Relaxed structures: Fm-3m Pd(100) on Pmn21 Cu2HgSiSe4(010)

15 cells of Pd(100) on 2 of Cu2HgSiSe4(010), with [011] along [100]; the film is strained by −3.2% and −4.6% in the plane and +5.5% along its normal. The learned potential PET-MAD placed the film on the substrate, for up to three pairs of terminations. DFT then relaxed up to 6 Å on each side of the interface, with the rest of the substrate held and the rest of the film rigid, and the same atoms of each slab alone.

The interface (Cu32Hg16Pd90Se64Si16), relaxed in r2SCAN+rVV10:
218
Lattice="0 8.0027 0 -13.1483 0 0 0 0 50.4" pbc="T T F"
Se -12.242 2.204 6.655
Se -5.668 2.204 6.655
Se -12.242 5.802 6.657
Se -5.668 5.802 6.657
Se -8.764 3.998 7.385
Se -2.19 3.998 7.385
Cu -10.088 2.074 7.528
Cu -3.514 2.074 7.528
Cu -10.086 5.92 7.525
Cu -3.512 5.92 7.525
Si -13.06 4.004 7.793
Si -6.486 4.004 7.793
Hg -13.021 0.005 7.949
Hg -6.447 0.005 7.949
Se -9.159 7.999 8.09
Se -2.585 7.999 8.09
Hg -9.858 3.996 9.92
Hg -3.284 3.996 9.92
Se -12.533 4.004 10.044
Se -5.959 4.004 10.044
Si -9.816 -0.001 10.276
Si -3.242 -0.001 10.276
Se -12.101 0 10.474
Se -5.526 0 10.474
Cu -13.142 2.009 11.221
Cu -6.567 2.009 11.221
Cu -13.142 5.994 11.221
Cu -6.567 5.994 11.221
Se -8.953 1.814 11.352
Se -2.379 1.814 11.352
Se -8.953 6.189 11.352
Se -2.379 6.189 11.352
Se -12.24 2.187 13.466
Se -5.666 2.187 13.466
Se -12.24 5.815 13.466
Se -5.666 5.815 13.466
Cu -9.854 1.993 13.597
Cu -3.28 1.993 13.597
Cu -9.854 6.01 13.597
Cu -3.28 6.01 13.597
Se -8.814 4.001 14.367
Se -2.239 4.001 14.367
Si -13.095 4.001 14.583
Si -6.521 4.001 14.583
Se -9.24 0 14.778
Hg -6.584 0 14.768
Se -2.666 0 14.778
Hg -0.01 0 14.768
Se -12.527 4.001 16.812
Hg -9.871 4.001 16.822
Se -5.953 4.001 16.812
Hg -3.297 4.001 16.822
Si -9.808 0 17.007
Si -3.234 0 17.007
Se -12.101 0 17.223
Se -5.527 0 17.223
Cu -13.142 2.009 17.993
Cu -6.567 2.009 17.993
Cu -13.142 5.994 17.993
Cu -6.567 5.994 17.993
Se -8.953 1.814 18.124
Se -2.379 1.814 18.124
Se -8.953 6.189 18.124
Se -2.379 6.189 18.124
Se -12.24 2.187 20.238
Se -5.666 2.187 20.238
Se -12.24 5.815 20.238
Se -5.666 5.815 20.238
Cu -9.854 1.993 20.369
Cu -3.28 1.993 20.369
Cu -9.854 6.01 20.369
Cu -3.28 6.01 20.369
Se -8.814 4.001 21.14
Se -2.239 4.001 21.14
Si -13.095 4.001 21.356
Si -6.521 4.001 21.356
Hg -6.584 0 21.54
Hg -0.01 0 21.54
Se -9.24 0 21.55
Se -2.666 0 21.55
Se -12.527 4.001 23.584
Hg -9.871 4.001 23.594
Se -5.953 4.001 23.584
Hg -3.297 4.001 23.594
Si -9.808 0 23.779
Si -3.234 0 23.779
Se -12.101 0 23.995
Se -5.527 0 23.995
Cu -13.142 2.009 24.765
Cu -6.567 2.009 24.765
Cu -13.142 5.994 24.765
Cu -6.567 5.994 24.765
Se -8.953 1.814 24.896
Se -2.379 1.814 24.896
Se -8.953 6.189 24.896
Se -2.379 6.189 24.896
Se -12.24 2.187 27.01
Se -5.666 2.187 27.01
Se -12.24 5.815 27.01
Se -5.666 5.815 27.01
Cu -3.265 1.879 27.195
Cu -9.806 2.016 27.19
Cu -9.793 6.028 27.2
Cu -3.295 6.311 27.161
Se -2.24 4.117 27.394
Hg -6.974 7.983 27.887
Si -0.032 3.997 27.967
Hg -0.311 7.977 27.996
Si -6.681 3.991 28.065
Se -8.925 4.014 28.164
Se -9.471 0.027 28.569
Se -2.742 0.072 28.581
Hg -3.486 3.518 29.522
Se -13.079 3.972 30.237
Se -5.919 3.883 30.286
Se -5.455 0.038 30.354
Se -12.129 0.064 30.886
Si -9.748 7.955 31.058
Cu -6.166 6.012 31.233
Se -2.643 5.816 31.342
Se -8.613 5.931 31.44
Cu -0.249 6.143 31.4
Cu -0.311 1.968 31.614
Hg -10.899 4.186 31.632
Se -8.556 1.909 31.734
Cu -6.03 1.859 31.732
Se -2.755 2.028 31.694
Si -3.755 7.741 31.886
Pd -12.552 0.188 33.359
Pd -9.97 0.322 33.444
Pd -4.359 3.117 33.41
Pd -4.46 5.823 33.381
Pd -2.032 0.344 33.53
Pd -7.341 0.514 33.544
Pd -1.684 3.079 33.647
Pd -7 3.22 33.645
Pd -9.725 5.713 33.64
Pd -1.767 5.708 33.596
Pd -7.092 5.867 33.597
Pd -12.246 2.874 33.681
Pd -9.623 3 33.682
Pd -12.323 5.56 33.662
Pd -4.726 0.506 33.754
Pd -3.113 4.415 35.633
Pd -5.684 4.476 35.584
Pd -0.562 7.01 35.646
Pd -11.046 1.631 35.721
Pd -0.517 1.619 35.654
Pd -8.426 1.75 35.725
Pd -5.812 1.836 35.737
Pd -3.162 1.764 35.677
Pd -10.966 4.322 35.695
Pd -0.486 4.318 35.694
Pd -8.321 4.433 35.718
Pd -11.094 7.023 35.656
Pd -8.479 7.109 35.673
Pd -5.861 7.113 35.682
Pd -3.211 7.067 35.657
Pd -4.48 0.419 37.738
Pd -1.857 0.374 37.735
Pd -1.819 3.042 37.743
Pd -4.44 3.1 37.743
Pd -12.349 5.688 37.731
Pd -9.716 5.719 37.745
Pd -1.834 5.713 37.737
Pd -4.457 5.751 37.726
Pd -12.383 0.344 37.758
Pd -9.748 0.374 37.765
Pd -7.112 0.416 37.759
Pd -12.343 3.018 37.753
Pd -9.706 3.051 37.765
Pd -7.07 3.101 37.778
Pd -7.077 5.756 37.752
Pd -11.036 1.724 39.816
Pd -8.406 1.724 39.816
Pd -5.776 1.724 39.816
Pd -3.147 1.724 39.816
Pd -0.517 1.724 39.816
Pd -11.036 4.392 39.816
Pd -8.406 4.392 39.816
Pd -5.776 4.392 39.816
Pd -3.147 4.392 39.816
Pd -0.517 4.392 39.816
Pd -11.036 7.059 39.816
Pd -8.406 7.059 39.816
Pd -5.776 7.059 39.816
Pd -3.147 7.059 39.816
Pd -0.517 7.059 39.816
Pd -12.351 0.388 41.865
Pd -9.722 0.388 41.865
Pd -7.092 0.388 41.865
Pd -4.462 0.388 41.865
Pd -1.833 0.388 41.865
Pd -12.351 3.056 41.865
Pd -9.722 3.056 41.865
Pd -7.092 3.056 41.865
Pd -4.462 3.056 41.865
Pd -1.833 3.056 41.865
Pd -12.351 5.723 41.865
Pd -9.722 5.723 41.865
Pd -7.092 5.723 41.865
Pd -4.462 5.723 41.865
Pd -1.833 5.723 41.865
Pd -11.036 1.722 43.903
Pd -8.406 1.722 43.903
Pd -5.776 1.722 43.903
Pd -3.147 1.722 43.903
Pd -0.517 1.722 43.903
Pd -11.036 4.39 43.903
Pd -8.406 4.39 43.903
Pd -5.776 4.39 43.903
Pd -3.147 4.39 43.903
Pd -0.517 4.39 43.903
Pd -11.036 7.057 43.903
Pd -8.406 7.057 43.903
Pd -5.776 7.057 43.903
Pd -3.147 7.057 43.903
Pd -0.517 7.057 43.903

The strained slab of Fm-3m Pd(100) alone (Pd90), relaxed in r2SCAN+rVV10:
90
Lattice="0 8.0027 0 -13.1483 0 0 0 0 24" pbc="T T F"
Pd -12.325 0.394 6.861
Pd -9.696 0.394 6.861
Pd -7.066 0.394 6.861
Pd -4.436 0.394 6.861
Pd -1.807 0.394 6.861
Pd -12.325 3.061 6.861
Pd -9.696 3.061 6.861
Pd -7.066 3.061 6.861
Pd -4.436 3.061 6.861
Pd -1.807 3.061 6.861
Pd -12.325 5.729 6.861
Pd -9.696 5.729 6.861
Pd -7.066 5.729 6.861
Pd -4.436 5.729 6.861
Pd -1.807 5.729 6.861
Pd -11.011 1.727 8.899
Pd -8.381 1.727 8.899
Pd -5.752 1.727 8.899
Pd -3.122 1.727 8.899
Pd -0.492 1.727 8.899
Pd -11.011 4.395 8.899
Pd -8.381 4.395 8.899
Pd -5.752 4.395 8.899
Pd -3.122 4.395 8.899
Pd -0.492 4.395 8.899
Pd -11.011 7.062 8.899
Pd -8.381 7.062 8.899
Pd -5.752 7.062 8.899
Pd -3.122 7.062 8.899
Pd -0.492 7.062 8.899
Pd -12.326 0.394 10.957
Pd -9.696 0.394 10.957
Pd -7.067 0.394 10.957
Pd -4.437 0.394 10.957
Pd -1.807 0.394 10.957
Pd -12.326 3.061 10.957
Pd -9.696 3.061 10.957
Pd -7.067 3.061 10.957
Pd -4.437 3.061 10.957
Pd -1.807 3.061 10.957
Pd -12.326 5.729 10.957
Pd -9.696 5.729 10.957
Pd -7.067 5.729 10.957
Pd -4.437 5.729 10.957
Pd -1.807 5.729 10.957
Pd -11.011 1.727 13.02
Pd -8.381 1.727 13.02
Pd -5.751 1.727 13.02
Pd -3.122 1.727 13.02
Pd -0.492 1.727 13.02
Pd -11.011 4.395 13.02
Pd -8.381 4.395 13.02
Pd -5.751 4.395 13.02
Pd -3.122 4.395 13.02
Pd -0.492 4.395 13.02
Pd -11.011 7.062 13.02
Pd -8.381 7.062 13.02
Pd -5.751 7.062 13.02
Pd -3.122 7.062 13.02
Pd -0.492 7.062 13.02
Pd -12.326 0.391 15.069
Pd -9.697 0.391 15.069
Pd -7.067 0.391 15.069
Pd -4.438 0.391 15.069
Pd -1.808 0.391 15.069
Pd -12.326 3.059 15.069
Pd -9.697 3.059 15.069
Pd -7.067 3.059 15.069
Pd -4.438 3.059 15.069
Pd -1.808 3.059 15.069
Pd -12.326 5.726 15.069
Pd -9.697 5.726 15.069
Pd -7.067 5.726 15.069
Pd -4.438 5.726 15.069
Pd -1.808 5.726 15.069
Pd -11.011 1.725 17.107
Pd -8.381 1.725 17.107
Pd -5.752 1.725 17.107
Pd -3.122 1.725 17.107
Pd -0.492 1.725 17.107
Pd -11.011 4.393 17.107
Pd -8.381 4.393 17.107
Pd -5.752 4.393 17.107
Pd -3.122 4.393 17.107
Pd -0.492 4.393 17.107
Pd -11.011 7.06 17.107
Pd -8.381 7.06 17.107
Pd -5.752 7.06 17.107
Pd -3.122 7.06 17.107
Pd -0.492 7.06 17.107
